Relaxed structures: Pnma Ru2Si(001) on P-421c Pd4Se(001)

4 cells of Ru2Si(001) on 3 of Pd4Se(001), with [100] along [100]; the film is strained by −0.1% and −1.6% in the plane and +1.2% along its normal. The learned potential PET-MAD placed the film on the substrate, for up to three pairs of terminations. DFT then relaxed up to 6 Å on each side of the interface, with the rest of the substrate held and the rest of the film rigid, and the same atoms of each slab alone.

The interface (60 Pd, 64 Ru, 15 Se and 32 Si atoms), relaxed in r2SCAN+rVV10:
171
Lattice="5.255 0 0 0 15.7651 0 0 0 43.2" pbc="T T F"
Se 2.626 2.629 7.533
Se 2.626 7.884 7.533
Se 2.626 13.139 7.533
Pd 3.776 0.738 8.554
Pd 1.49 4.529 8.556
Pd 3.776 5.993 8.554
Pd 1.49 9.784 8.556
Pd 3.776 11.248 8.554
Pd 1.49 15.04 8.556
Pd 1.197 1.897 9.393
Pd 4.065 3.366 9.389
Pd 1.197 7.152 9.393
Pd 4.065 8.622 9.389
Pd 1.197 12.407 9.393
Pd 4.065 13.877 9.389
Se 0 0.002 10.389
Se 0 5.257 10.389
Se 0 10.512 10.389
Pd 3.296 1.252 11.272
Pd 1.959 4.01 11.274
Pd 3.296 6.507 11.272
Pd 1.959 9.265 11.274
Pd 3.296 11.762 11.272
Pd 1.959 14.52 11.274
Pd 0.676 1.411 12.317
Pd 4.578 3.844 12.32
Pd 0.676 6.666 12.317
Pd 4.578 9.099 12.32
Pd 0.676 11.921 12.317
Pd 4.578 14.354 12.32
Se 2.627 2.627 13.2
Se 2.627 7.883 13.2
Se 2.627 13.138 13.2
Pd 3.845 0.674 14.08
Pd 1.41 4.581 14.08
Pd 3.845 5.929 14.08
Pd 1.41 9.836 14.08
Pd 3.845 11.184 14.08
Pd 1.41 15.091 14.08
Pd 1.218 1.953 15.158
Pd 4.037 3.302 15.158
Pd 1.218 7.208 15.158
Pd 4.037 8.557 15.158
Pd 1.218 12.463 15.158
Pd 4.037 13.812 15.158
Se 5.222 0.035 16.026
Se 0.047 5.17 16.05
Se 5.214 10.505 16.052
Pd 3.328 6.38 16.734
Pd 1.936 9.283 16.83
Pd 3.308 11.781 16.862
Pd 1.987 14.661 16.895
Pd 3.379 1.329 17.04
Pd 1.957 3.947 17.022
Pd 0.819 6.521 17.888
Pd 0.682 11.931 17.948
Pd 0.738 1.45 17.954
Pd 4.526 8.872 17.96
Pd 4.72 14.463 18.059
Pd 4.563 4.038 18.328
Se 2.746 13.291 18.753
Se 2.636 2.64 19.083
Se 2.178 8.648 19.108
Pd 3.327 6.553 19.331
Pd 3.134 10.919 19.484
Pd 1.553 4.696 20.136
Pd 0.48 10.253 20.188
Pd 0.502 7.251 20.381
Pd 0.459 15.491 20.355
Pd 0.179 2.353 20.458
Pd 1.227 12.874 20.563
Pd 3.116 0.859 20.753
Pd 4.194 4.815 21.098
Pd 3.681 8.776 21.108
Pd 3.928 12.974 21.087
Ru 2.165 2.986 22.175
Ru 2.237 6.695 22.189
Ru 2.181 10.818 22.175
Si 4.617 10.807 22.286
Ru 2.035 14.713 22.327
Si 4.548 14.89 22.345
Si 4.628 6.81 22.443
Si 4.535 2.909 22.523
Ru 0.731 8.79 23.048
Ru 0.768 1.032 23.09
Ru 0.743 4.865 23.224
Ru 0.619 12.71 23.176
Ru 3.376 0.936 23.616
Ru 3.377 4.864 23.745
Ru 3.321 8.794 23.717
Ru 3.302 12.754 23.711
Si 2.245 2.892 24.582
Si 2.224 6.84 24.607
Si 2.224 10.792 24.594
Si 2.268 14.721 24.676
Ru 5.013 6.859 24.847
Ru 4.999 10.753 24.789
Ru 5.036 14.734 24.767
Ru 5.021 2.888 24.875
Ru 1.511 0.937 25.714
Ru 1.488 8.821 25.715
Ru 1.517 4.862 25.752
Ru 1.479 12.741 25.764
Si 4.292 0.902 26.022
Si 4.311 12.761 26.014
Si 4.328 4.878 26.071
Si 4.29 8.818 26.064
Ru 3.168 2.893 26.903
Ru 3.162 6.843 26.904
Ru 3.17 10.797 26.892
Ru 3.181 14.715 26.909
Ru 0.531 2.894 27.433
Ru 0.531 6.835 27.433
Ru 0.531 10.777 27.433
Ru 0.531 14.718 27.433
Si 1.698 0.942 28.261
Si 1.698 4.883 28.261
Si 1.698 8.824 28.261
Si 1.698 12.765 28.261
Ru 4.151 0.926 28.559
Ru 4.151 4.867 28.559
Ru 4.151 8.808 28.559
Ru 4.151 12.75 28.559
Ru 2.381 2.918 29.493
Ru 2.381 6.859 29.493
Ru 2.381 10.8 29.493
Ru 2.381 14.742 29.493
Si 4.836 2.901 29.788
Si 4.836 6.843 29.788
Si 4.836 10.784 29.788
Si 4.836 14.725 29.788
Ru 0.746 0.948 30.619
Ru 0.746 4.889 30.619
Ru 0.746 8.831 30.619
Ru 0.746 12.772 30.619
Ru 3.372 0.946 31.143
Ru 3.372 4.887 31.143
Ru 3.372 8.828 31.143
Ru 3.372 12.769 31.143
Si 2.213 2.917 31.994
Si 2.213 6.858 31.994
Si 2.213 10.799 31.994
Si 2.213 14.741 31.994
Ru 5.013 2.918 32.328
Ru 5.013 6.86 32.328
Ru 5.013 10.801 32.328
Ru 5.013 14.742 32.328
Ru 1.529 0.947 33.2
Ru 1.529 4.889 33.2
Ru 1.529 8.83 33.2
Ru 1.529 12.771 33.2
Si 4.27 0.947 33.419
Si 4.27 4.888 33.419
Si 4.27 8.829 33.419
Si 4.27 12.771 33.419
Ru 3.117 2.915 34.388
Ru 3.117 6.857 34.388
Ru 3.117 10.798 34.388
Ru 3.117 14.739 34.388
Ru 0.543 2.92 34.893
Ru 0.543 6.861 34.893
Ru 0.543 10.802 34.893
Ru 0.543 14.743 34.893
Si 2.116 0.946 35.579
Si 2.116 4.888 35.579
Si 2.116 8.829 35.579
Si 2.116 12.77 35.579
Ru 4.579 0.948 35.719
Ru 4.579 4.89 35.719
Ru 4.579 8.831 35.719
Ru 4.579 12.772 35.719

The strained slab of Pnma Ru2Si(001) alone (64 Ru and 32 Si atoms), relaxed in r2SCAN+rVV10:
96
Lattice="5.255 0 0 0 15.7651 0 0 0 26.88" pbc="T T F"
Ru 1.922 2.901 6.714
Ru 1.922 6.842 6.714
Ru 1.921 10.784 6.714
Ru 1.922 14.725 6.714
Si 4.407 2.901 6.872
Si 4.407 6.842 6.872
Si 4.407 10.783 6.872
Si 4.407 14.725 6.872
Ru 0.632 0.931 7.596
Ru 0.632 4.872 7.596
Ru 0.632 8.813 7.596
Ru 0.632 12.754 7.596
Ru 3.354 0.93 8.048
Ru 3.354 4.872 8.048
Ru 3.354 8.813 8.048
Ru 3.354 12.754 8.048
Si 2.265 2.901 9.036
Si 2.265 6.842 9.036
Si 2.265 10.783 9.036
Si 2.265 14.724 9.036
Ru 4.991 2.902 9.251
Ru 4.991 6.843 9.251
Ru 4.991 10.784 9.251
Ru 4.991 14.726 9.251
Ru 1.483 0.93 10.109
Ru 1.483 4.871 10.109
Ru 1.483 8.812 10.109
Ru 1.483 12.754 10.108
Si 4.271 0.932 10.45
Si 4.271 4.873 10.45
Si 4.271 8.815 10.45
Si 4.271 12.756 10.45
Ru 3.149 2.902 11.322
Ru 3.149 6.843 11.322
Ru 3.149 10.784 11.322
Ru 3.149 14.726 11.322
Ru 0.517 2.897 11.847
Ru 0.517 6.838 11.847
Ru 0.517 10.78 11.847
Ru 0.517 14.721 11.847
Si 1.685 0.945 12.675
Si 1.685 4.886 12.675
Si 1.685 8.827 12.675
Si 1.685 12.768 12.675
Ru 4.138 0.929 12.973
Ru 4.138 4.87 12.973
Ru 4.138 8.811 12.973
Ru 4.138 12.753 12.973
Ru 2.368 2.921 13.907
Ru 2.368 6.862 13.907
Ru 2.368 10.803 13.907
Ru 2.368 14.745 13.907
Si 4.822 2.904 14.202
Si 4.822 6.846 14.202
Si 4.822 10.787 14.202
Si 4.822 14.728 14.202
Ru 0.733 0.951 15.033
Ru 0.733 4.892 15.033
Ru 0.733 8.834 15.033
Ru 0.733 12.775 15.033
Ru 3.359 0.949 15.557
Ru 3.359 4.89 15.557
Ru 3.359 8.831 15.557
Ru 3.359 12.772 15.557
Si 2.2 2.92 16.408
Si 2.2 6.861 16.408
Si 2.2 10.802 16.408
Si 2.2 14.743 16.408
Ru 4.999 2.921 16.742
Ru 4.999 6.863 16.742
Ru 4.999 10.804 16.742
Ru 4.999 14.745 16.742
Ru 1.516 0.95 17.613
Ru 1.516 4.892 17.613
Ru 1.516 8.833 17.613
Ru 1.516 12.774 17.613
Si 4.256 0.95 17.833
Si 4.256 4.891 17.833
Si 4.256 8.832 17.833
Si 4.256 12.774 17.833
Ru 3.103 2.918 18.802
Ru 3.103 6.86 18.802
Ru 3.103 10.801 18.802
Ru 3.103 14.742 18.802
Ru 0.529 2.923 19.307
Ru 0.529 6.864 19.307
Ru 0.529 10.805 19.307
Ru 0.529 14.746 19.307
Si 2.103 0.949 19.993
Si 2.103 4.891 19.993
Si 2.103 8.832 19.993
Si 2.103 12.773 19.993
Ru 4.565 0.951 20.133
Ru 4.565 4.893 20.133
Ru 4.565 8.834 20.133
Ru 4.565 12.775 20.133

The interface (60 Pd, 64 Ru, 15 Se and 32 Si atoms), relaxed in r2SCAN+rVV10:
171
Lattice="5.255 0 0 0 15.7651 0 0 0 40.96" pbc="T T F"
Pd 1.288 2.043 6.627
Pd 3.991 3.22 6.64
Pd 1.288 7.298 6.627
Pd 3.991 8.475 6.64
Pd 1.288 12.553 6.627
Pd 3.991 13.73 6.64
Se 0.007 0.009 6.953
Se 0.007 5.264 6.953
Se 0.007 10.519 6.953
Pd 3.426 1.086 8.14
Pd 1.832 4.169 8.143
Pd 3.426 6.341 8.14
Pd 1.832 9.424 8.143
Pd 3.426 11.596 8.14
Pd 1.832 14.679 8.143
Pd 0.707 1.38 9.211
Pd 4.55 3.876 9.222
Pd 0.707 6.635 9.211
Pd 4.55 9.131 9.222
Pd 0.707 11.89 9.211
Pd 4.55 14.386 9.222
Se 2.628 2.626 10.012
Se 2.628 7.881 10.012
Se 2.628 13.136 10.012
Pd 3.842 0.697 10.972
Pd 1.421 4.564 10.973
Pd 3.842 5.952 10.972
Pd 1.421 9.819 10.973
Pd 3.842 11.207 10.972
Pd 1.421 15.074 10.973
Pd 1.218 1.953 12.011
Pd 4.037 3.302 12.011
Pd 1.218 7.208 12.011
Pd 4.037 8.557 12.011
Pd 1.218 12.463 12.011
Pd 4.037 13.812 12.011
Se 0 0 12.891
Se 0 5.255 12.891
Se 0 10.51 12.891
Pd 3.302 1.218 13.771
Pd 1.953 4.037 13.771
Pd 3.302 6.473 13.771
Pd 1.953 9.292 13.771
Pd 3.302 11.728 13.771
Pd 1.953 14.547 13.771
Pd 0.705 1.4 14.825
Pd 4.595 3.86 14.834
Pd 0.652 6.694 14.818
Pd 0.692 11.916 14.792
Pd 4.548 9.071 14.862
Pd 4.581 14.374 14.88
Se 2.61 13.175 15.743
Se 2.663 2.712 15.754
Se 2.584 7.839 15.75
Pd 1.395 4.666 16.515
Pd 3.806 11.193 16.485
Pd 3.838 0.762 16.608
Pd 3.875 5.964 16.626
Pd 1.394 9.791 16.63
Pd 1.395 15.051 16.706
Pd 0.94 12.441 17.517
Pd 1.205 1.897 17.551
Pd 4.268 3.418 17.685
Pd 0.985 7.239 17.693
Pd 3.876 8.594 17.774
Pd 3.928 13.993 17.755
Se 5.183 10.457 18.52
Se 5.245 0.094 18.616
Pd 2.072 3.95 19.021
Se 5.208 5.383 18.991
Pd 3.12 11.804 19.067
Pd 3.019 6.455 19.238
Pd 3.178 1.351 19.389
Pd 1.925 9.314 19.632
Pd 1.653 14.001 19.625
Ru 5.138 3.531 20.682
Ru 5.21 7.475 20.666
Ru 5.248 11.436 20.724
Ru 4.792 15.323 20.904
Si 2.282 15.585 21.144
Si 2.338 3.549 21.21
Si 2.332 7.498 21.179
Si 2.34 11.313 21.164
Ru 3.728 5.518 21.833
Ru 3.756 9.417 21.835
Ru 3.728 13.238 21.779
Ru 3.766 1.744 21.945
Ru 1.125 1.586 22.325
Ru 1.087 9.446 22.342
Ru 1.145 13.396 22.29
Ru 1.101 5.518 22.352
Si 5.18 7.481 23.144
Si 5.198 3.564 23.179
Si 5.239 11.438 23.214
Si 0.088 15.366 23.282
Ru 2.841 15.371 23.439
Ru 2.739 7.492 23.523
Ru 2.757 11.402 23.531
Ru 2.729 3.56 23.566
Ru 4.544 1.592 24.421
Ru 4.502 5.522 24.38
Ru 4.523 9.456 24.384
Ru 4.527 13.387 24.368
Si 2.069 1.538 24.69
Si 2.018 5.539 24.718
Si 2.034 9.453 24.719
Si 2.064 13.42 24.669
Ru 0.899 3.546 25.56
Ru 0.884 7.49 25.558
Ru 0.914 11.441 25.56
Ru 0.935 15.361 25.562
Ru 3.537 3.545 26.099
Ru 3.537 7.486 26.099
Ru 3.537 11.428 26.099
Ru 3.537 15.369 26.099
Si 4.704 1.592 26.927
Si 4.704 5.534 26.927
Si 4.704 9.475 26.927
Si 4.704 13.416 26.927
Ru 1.902 1.577 27.224
Ru 1.902 5.518 27.224
Ru 1.902 9.459 27.224
Ru 1.902 13.401 27.224
Ru 0.133 3.569 28.159
Ru 0.133 7.51 28.159
Ru 0.133 11.451 28.159
Ru 0.133 15.392 28.159
Si 2.587 3.552 28.453
Si 2.587 7.494 28.453
Si 2.587 11.435 28.453
Si 2.587 15.376 28.453
Ru 3.752 1.599 29.284
Ru 3.752 5.54 29.284
Ru 3.752 9.482 29.284
Ru 3.752 13.423 29.284
Ru 1.123 1.596 29.808
Ru 1.123 5.538 29.808
Ru 1.123 9.479 29.808
Ru 1.123 13.42 29.808
Si 5.219 3.568 30.66
Si 5.219 7.509 30.66
Si 5.219 11.45 30.66
Si 5.219 15.391 30.66
Ru 2.764 3.569 30.994
Ru 2.764 7.51 30.994
Ru 2.764 11.452 30.994
Ru 2.764 15.393 30.994
Ru 4.535 1.598 31.865
Ru 4.535 5.539 31.865
Ru 4.535 9.481 31.865
Ru 4.535 13.422 31.865
Si 2.021 1.598 32.085
Si 2.021 5.539 32.085
Si 2.021 9.48 32.085
Si 2.021 13.421 32.085
Ru 0.868 3.566 33.054
Ru 0.868 7.508 33.054
Ru 0.868 11.449 33.054
Ru 0.868 15.39 33.054
Ru 3.549 3.571 33.559
Ru 3.549 7.512 33.559
Ru 3.549 11.453 33.559
Ru 3.549 15.394 33.559
Si 5.122 1.597 34.245
Si 5.122 5.538 34.245
Si 5.122 9.48 34.245
Si 5.122 13.421 34.245
Ru 2.329 1.599 34.385
Ru 2.329 5.54 34.385
Ru 2.329 9.482 34.385
Ru 2.329 13.423 34.385

The interface (60 Pd, 64 Ru, 15 Se and 32 Si atoms), relaxed in r2SCAN+rVV10:
171
Lattice="5.255 0 0 0 15.7651 0 0 0 40.96" pbc="T T F"
Pd 3.71 0.812 6.618
Pd 1.543 4.438 6.614
Pd 3.71 6.067 6.618
Pd 1.543 9.693 6.614
Pd 3.71 11.322 6.618
Pd 1.543 14.948 6.614
Pd 1.262 1.92 7.449
Pd 3.99 3.332 7.448
Pd 1.262 7.175 7.449
Pd 3.99 8.587 7.448
Pd 1.262 12.43 7.449
Pd 3.99 13.842 7.448
Se 5.255 5.252 8.274
Se 5.255 10.507 8.274
Se 5.255 15.762 8.274
Pd 3.305 1.255 9.273
Pd 1.95 4.004 9.273
Pd 3.305 6.51 9.273
Pd 1.95 9.259 9.273
Pd 3.305 11.765 9.273
Pd 1.95 14.514 9.273
Pd 0.676 1.39 10.302
Pd 4.578 3.865 10.305
Pd 0.676 6.645 10.302
Pd 4.578 9.12 10.305
Pd 0.676 11.9 10.302
Pd 4.578 14.375 10.305
Se 2.627 2.626 11.2
Se 2.627 7.881 11.2
Se 2.627 13.136 11.2
Pd 3.845 0.674 12.058
Pd 1.41 4.581 12.058
Pd 3.845 5.929 12.058
Pd 1.41 9.836 12.058
Pd 3.845 11.184 12.058
Pd 1.41 15.091 12.058
Pd 1.218 1.953 13.136
Pd 4.037 3.302 13.136
Pd 1.218 7.208 13.136
Pd 4.037 8.557 13.136
Pd 1.218 12.463 13.136
Pd 4.037 13.812 13.136
Se 0 0 14.016
Se 0 5.255 14.016
Se 0 10.51 14.016
Pd 1.917 4.014 14.788
Pd 3.318 1.233 14.851
Pd 3.302 6.477 14.89
Pd 1.946 9.338 14.927
Pd 3.321 11.737 14.932
Pd 1.961 14.536 14.927
Pd 0.654 6.939 15.844
Pd 0.756 1.488 15.9
Pd 4.403 3.768 15.867
Pd 4.628 14.178 15.901
Pd 0.705 11.836 16.016
Pd 4.527 9.364 16.247
Se 2.659 7.91 16.853
Se 2.643 13.131 16.899
Se 2.631 2.58 17.03
Pd 1.259 4.607 17.293
Pd 3.944 0.532 17.424
Pd 4.074 5.951 17.596
Pd 1.307 15.16 17.673
Pd 1.502 9.98 17.854
Pd 3.862 11.237 18.733
Pd 0.993 12.7 18.727
Pd 1.921 6.544 19.052
Pd 3.812 8.505 19.069
Pd 3.753 13.952 19.065
Pd 3.003 3.851 19.281
Se 0.03 0.887 19.424
Se 0.027 4.894 19.464
Pd 2.545 0.877 19.719
Se 0.771 8.866 19.885
Ru 0.645 11.096 20.642
Ru 0.595 2.885 20.689
Ru 0.597 14.627 20.665
Si 3.032 11.046 20.949
Ru 0.088 6.851 21.006
Si 2.928 6.935 21.101
Si 2.927 14.678 21.154
Si 2.866 2.756 21.283
Ru 4.273 9.14 21.801
Ru 4.338 12.839 21.847
Ru 4.316 0.878 21.85
Ru 4.208 4.666 21.85
Ru 1.698 8.892 22.228
Ru 1.689 4.941 22.308
Ru 1.666 0.897 22.381
Ru 1.724 12.795 22.416
Si 0.517 2.938 23.13
Si 0.518 10.822 23.167
Si 0.49 14.742 23.168
Si 0.668 6.904 23.306
Ru 3.433 6.934 23.383
Ru 3.287 10.842 23.523
Ru 3.308 2.881 23.587
Ru 3.326 14.757 23.556
Ru 5.097 0.972 24.409
Ru 5.075 4.892 24.387
Ru 5.114 8.881 24.385
Ru 5.09 12.778 24.393
Si 2.629 4.962 24.637
Si 2.578 0.938 24.748
Si 2.661 8.829 24.695
Si 2.638 12.795 24.778
Ru 1.471 2.975 25.549
Ru 1.516 6.881 25.56
Ru 1.476 10.809 25.555
Ru 1.453 14.751 25.569
Ru 4.108 2.942 26.098
Ru 4.108 6.883 26.098
Ru 4.108 10.825 26.098
Ru 4.108 14.766 26.098
Si 0.021 0.953 26.926
Si 0.021 4.895 26.926
Si 0.021 8.836 26.926
Si 0.021 12.777 26.926
Ru 2.474 0.969 27.224
Ru 2.474 4.91 27.224
Ru 2.474 8.852 27.224
Ru 2.474 12.793 27.224
Ru 0.704 2.918 28.158
Ru 0.704 6.86 28.158
Ru 0.704 10.801 28.158
Ru 0.704 14.742 28.158
Si 3.159 2.935 28.453
Si 3.159 6.876 28.453
Si 3.159 10.817 28.453
Si 3.159 14.759 28.453
Ru 4.324 0.947 29.284
Ru 4.324 4.888 29.284
Ru 4.324 8.829 29.284
Ru 4.324 12.771 29.284
Ru 1.695 0.949 29.808
Ru 1.695 4.891 29.808
Ru 1.695 8.832 29.808
Ru 1.695 12.773 29.808
Si 0.536 2.919 30.659
Si 0.536 6.861 30.659
Si 0.536 10.802 30.659
Si 0.536 14.743 30.659
Ru 3.336 2.918 30.993
Ru 3.336 6.859 30.993
Ru 3.336 10.8 30.993
Ru 3.336 14.742 30.993
Ru 5.107 0.948 31.864
Ru 5.107 4.889 31.864
Ru 5.107 8.83 31.864
Ru 5.107 12.771 31.864
Si 2.593 0.948 32.084
Si 2.593 4.889 32.084
Si 2.593 8.831 32.084
Si 2.593 12.772 32.084
Ru 1.44 2.921 33.053
Ru 1.44 6.862 33.053
Ru 1.44 10.803 33.053
Ru 1.44 14.745 33.053
Ru 4.12 2.917 33.558
Ru 4.12 6.858 33.558
Ru 4.12 10.799 33.558
Ru 4.12 14.74 33.558
Si 0.439 0.949 34.244
Si 0.439 4.89 34.244
Si 0.439 8.831 34.244
Si 0.439 12.773 34.244
Ru 2.901 0.947 34.384
Ru 2.901 4.888 34.384
Ru 2.901 8.829 34.384
Ru 2.901 12.771 34.384
